Relaxed surfaces of SnPbS2 (R-3m)

Miller indices refer to the conventional cell with roughly a = 4.1 Å, c = 20.3 Å. A slab's termination, or an adsorbate's site, needn't be the most stable one. Unless it was free, the lattice is the bulk crystal's, which may come from another functional.

A (10-17) slab (14 Pb, 28 S and 14 Sn atoms), relaxed in r2SCAN+rVV10:
56
Lattice="8.2902 0 0 -2.0726 10.7728 0 0 0 30.222" pbc="T T F"
Sn 6.076 10.628 7.395
S -0.266 8.997 7.797
S 4.234 8.861 7.862
Pb 6.176 6.88 8.111
Pb 2.008 6.766 8.212
S 0.085 4.753 9.048
S 3.953 4.841 8.992
Sn 6.092 2.657 9.404
Sn 2.047 2.985 9.472
S 8.108 0.813 9.864
S 4.209 0.776 9.996
Pb 0.006 9.6 10.443
Pb 4.042 9.552 10.532
S 6.241 7.352 10.773
S 1.93 7.523 10.757
Sn -0.083 5.627 11.488
Sn 4.192 5.592 11.5
S 6.118 3.576 11.89
S 2.1 3.501 12.113
Pb 4.117 1.547 12.751
Pb -0.019 1.564 12.844
S -0.097 10.433 13.631
S 4.212 10.32 13.705
Sn 2.096 8.245 14.067
Sn 6.17 8.426 14.069
S 4.04 6.447 14.637
S 0.112 6.349 14.742
Pb 2.082 4.387 15.039
Pb 6.209 4.378 15.183
S -0.112 2.416 15.48
S 4.251 2.318 15.585
Sn 2.12 0.339 16.153
Sn 6.194 0.52 16.155
S 2.006 9.218 16.517
S 6.315 9.105 16.591
Pb 0.019 7.201 17.378
Pb 4.173 7.218 17.471
S 6.19 5.265 18.109
S 2.172 5.189 18.332
Sn 0.083 3.138 18.734
Sn 4.098 3.173 18.722
S 2.049 1.414 19.449
S 6.361 1.242 19.465
Pb 2.176 9.986 19.69
Pb 6.212 9.938 19.779
S 4.081 7.989 20.226
S 0.183 7.953 20.358
Sn 6.244 5.781 20.75
Sn 2.199 6.109 20.818
S 4.337 3.924 21.23
S -0.085 4.013 21.174
Pb 6.282 1.999 22.01
Pb 2.114 1.885 22.111
S -1.807 10.541 22.425
S 1.983 10.677 22.36
Sn 0.142 8.91 22.827

A (10-17) slab (7 Pb, 14 S and 7 Sn atoms), relaxed in r2SCAN+rVV10 with the first 12 atoms held:
28
Lattice="4.1451 0 0 -2.0726 10.7728 0 0 0 29.6119" pbc="T T F"
Pb 2.073 1.2 11.725
S 2.073 9.94 12.335
Sn 0 7.982 12.854
S 2.073 6.023 13.372
Pb 0 3.991 13.982
S 2.073 1.958 14.592
Sn 0 0 15.111
S 0 8.814 15.63
Pb 2.073 6.782 16.24
S 0 4.75 16.85
Sn 2.073 2.791 17.368
S 0 0.833 17.887
Pb 0 6.391 7.349
S 2.073 4.7 7.768
Sn 0 2.257 8.308
S 2.073 0.546 8.809
Pb 2.073 9.246 9.597
S 0 7.203 9.95
Sn 2.073 5.156 10.539
S 0 3.188 10.75
Pb 0 9.447 18.665
S 2.073 7.503 19.182
Sn 0 5.342 19.732
S 2.073 3.555 19.944
Pb 0 1.36 20.727
S 0 10.331 21.194
Sn 2.073 7.851 21.885
S 0 6.178 22.145

A (10-14) slab (5 Pb, 10 S and 5 Sn atoms), relaxed in r2SCAN+rVV10:
20
Lattice="4.1451 0 0 0 8.2947 0 0 0 26.2152" pbc="T T F"
Pb 2.073 1.931 7.304
S 0 4.236 7.325
Sn 2.073 6.043 7.298
S 0 0.005 7.426
S 2.073 6.248 9.988
S 2.073 2.018 10.096
Pb 0 4.092 10.143
Sn 0 8.246 10.059
S 0 0.043 13.115
Sn 2.073 2.071 13.108
S 0 4.1 13.1
Pb 2.073 6.219 13.108
Pb 0 0.051 16.073
S 2.073 2.125 16.119
Sn 0 4.191 16.156
S 2.073 6.19 16.227
S 0 4.138 18.789
Pb 2.073 2.212 18.911
Sn 2.073 6.395 18.917
S 0 8.201 18.89

A (0001) slab (4 Pb, 8 S and 4 Sn atoms), relaxed in r2SCAN+rVV10:
16
Lattice="4.1451 0 0 0 7.1796 0 0 0 27.9689" pbc="T T F"
Sn 0 0.29 7.42
S 2.073 6.295 8.619
S 0 2.31 8.994
Pb 0 4.834 10.544
Pb 2.073 1.305 10.591
S 2.073 3.807 12.143
S 0 7.046 12.492
Sn 2.073 5.989 13.921
Sn 0 2.387 14.048
S 2.073 1.33 15.477
S 0 4.57 15.826
Pb 2.073 3.542 17.425
Pb 0 7.071 17.378
S 2.073 6.067 18.975
S 0 2.081 19.35
Sn 2.073 0.907 20.549

A (21-34) slab (8 Pb, 16 S and 8 Sn atoms), relaxed in r2SCAN+rVV10 with the first 16 atoms held:
32
Lattice="7.1847 0 0 2.3915 10.703 0 0 0 23.6265" pbc="T T F"
Sn 1.196 3.746 9.847
S 7.238 6.41 9.832
Pb 5.984 9.098 9.847
S 2.339 1.083 9.862
S 8.433 10.156 11.143
Pb 4.788 2.141 11.158
S 3.534 4.829 11.173
Sn 2.391 7.492 11.158
Sn 1.196 0.535 12.469
S 7.238 3.199 12.453
Pb 5.984 5.887 12.469
S 4.73 8.575 12.484
S 3.534 1.618 13.795
Sn 2.391 4.282 13.78
S 8.433 6.945 13.764
Pb 7.18 9.633 13.78
Pb 3.534 1.489 7.412
S 2.265 4.337 7.5
Sn 8.401 6.799 7.476
S 7.169 9.684 7.453
S 5.768 2.564 8.548
Sn 9.329 10.579 8.54
Pb 4.618 5.228 8.584
S 3.287 7.939 8.603
S 0.3 0.089 15.024
Pb 6.154 2.8 15.042
S 5.004 5.464 15.078
Sn 3.835 8.152 15.086
S 1.322 3.69 16.127
Sn 2.371 1.229 16.151
Pb 7.238 6.538 16.214
S 5.995 9.047 16.173

A (01-18) slab (14 Pb, 28 S and 14 Sn atoms), relaxed in r2SCAN+rVV10:
56
Lattice="8.2902 0 0 0 11.7273 0 0 0 29.0318" pbc="T T F"
Pb 0.166 0.579 7.289
S 0.116 9.554 7.331
Sn 0.146 6.445 7.433
S 0.114 3.719 7.514
Pb 6.376 9.404 9.127
S 6.573 0.829 9.178
Sn 6.477 3.486 9.231
S 6.574 6.642 9.182
Pb 2.115 9.402 9.213
Sn 2.028 3.486 9.298
S 1.967 6.638 9.329
S 1.949 0.816 9.366
S 0.05 9.635 11.019
S 0.085 3.716 11.097
Sn 0.061 0.519 11.233
Pb 4.181 5.944 11.23
Sn 4.202 0.149 11.4
Pb 0.082 6.495 11.417
S 4.157 8.662 11.635
S 4.124 2.733 11.666
S 2.317 11.529 13.169
S 2.36 5.703 13.257
Sn 2.3 8.87 13.414
Pb 6.292 2.95 13.476
Pb 2.146 2.994 13.505
Sn 6.213 8.908 13.55
S 6.06 11.627 13.56
S 6.132 5.804 13.679
S 4.23 8.886 15.353
S 4.303 3.062 15.472
Sn 4.15 5.781 15.482
Pb 8.217 11.696 15.527
Pb 4.071 0.012 15.556
Sn 8.062 5.819 15.618
S 8.002 8.986 15.775
S 8.046 3.16 15.863
S 6.239 0.229 17.366
S 6.206 6.027 17.396
Sn 6.16 2.813 17.631
Pb 1.99 8.194 17.615
Sn 2.012 2.443 17.799
Pb 6.182 8.746 17.802
S 1.988 10.973 17.935
S 2.022 5.054 18.013
S 0.123 2.145 19.666
S 0.106 8.051 19.702
Sn 0.044 11.204 19.733
Pb 8.248 5.287 19.819
S 3.789 8.047 19.849
Sn 3.886 11.203 19.8
S 3.79 2.133 19.854
Pb 3.987 5.286 19.905
S 1.959 10.97 21.517
Sn 1.927 8.244 21.599
Pb 1.906 2.383 21.742
S 1.957 5.136 21.701

A (11-20) slab (21 Pb, 42 S and 21 Sn atoms), relaxed in r2SCAN+rVV10:
84
Lattice="11.7273 0 0 -5.8542 12.4421 0 0 0 31.0005" pbc="T T F"
S -2.691 12.362 7.321
Sn 11.66 0 7.411
Pb 0.041 12.366 7.393
S 3.191 12.426 7.36
Sn -2.859 10.455 9.097
Sn 8.86 1.863 9.188
Pb 3.043 1.959 9.167
Pb 3.003 10.291 9.198
S 0.125 1.83 9.276
S 6.06 1.878 9.279
S 6.021 10.569 9.297
S 0.114 10.423 9.356
S -2.842 12.312 10.995
S 3.07 12.336 11.034
Sn -5.754 12.412 11.234
Pb 0.267 4.243 11.33
Pb 5.966 8.199 11.252
Sn 0.01 8.311 11.329
Pb 0.1 12.389 11.34
S 3.073 4.153 11.43
Sn 6.239 4.154 11.376
S 8.893 4.017 11.473
S 3.255 8.325 11.482
S -2.588 8.462 11.528
S 0.312 10.027 13.227
S 6.211 10.042 13.18
Pb 3.072 2.102 13.342
S 0.255 2.428 13.344
S 6.173 2.432 13.345
Sn 3.09 6.126 13.288
Sn 9.026 2.215 13.42
Pb -2.755 6.185 13.398
Sn -2.871 10.211 13.417
Pb 3.096 10.281 13.4
S 6.009 6.099 13.466
S 0.21 6.207 13.495
S 3.337 4.039 15.294
S 9.163 4.045 15.326
Sn 5.909 4.163 15.369
Pb 0.151 4.199 15.466
S -2.894 8.316 15.458
Sn 0.006 8.295 15.5
S 2.906 8.273 15.542
Pb 5.87 8.295 15.5
Pb -0.139 12.391 15.534
Sn 5.831 12.427 15.632
S 2.53 0.109 15.706
S 8.432 0.102 15.675
S -0.197 10.383 17.505
S 5.731 10.491 17.535
Sn 8.568 1.932 17.581
Pb 8.644 6.308 17.601
Sn 2.883 6.378 17.583
Pb 2.767 10.405 17.603
S -0.306 1.716 17.655
S 5.612 1.72 17.656
Pb 2.794 2.045 17.658
Sn -3.078 10.463 17.713
S 5.529 6.547 17.821
S -0.299 6.563 17.773
S 8.701 0.13 19.527
S 2.601 8.127 19.472
S -3.242 8.265 19.518
S -3.06 12.437 19.571
Sn 5.501 12.436 19.624
Pb -0.088 4.2 19.66
Sn 0.003 8.278 19.672
Pb 5.774 8.391 19.748
Pb -0.254 12.347 19.671
Sn 5.766 4.177 19.766
S 2.855 4.277 20.006
S 8.67 4.253 19.966
S -0.101 6.166 21.645
S -0.193 2.27 21.722
S 5.741 2.318 21.724
S 5.719 6.02 21.704
Pb 2.824 2.188 21.833
Sn 8.734 2.285 21.812
Pb 8.737 6.298 21.803
Sn 2.871 6.134 21.904
Sn 5.934 4.148 23.59
Pb -0.028 4.224 23.607
S 8.549 4.164 23.64
S 2.704 4.227 23.679
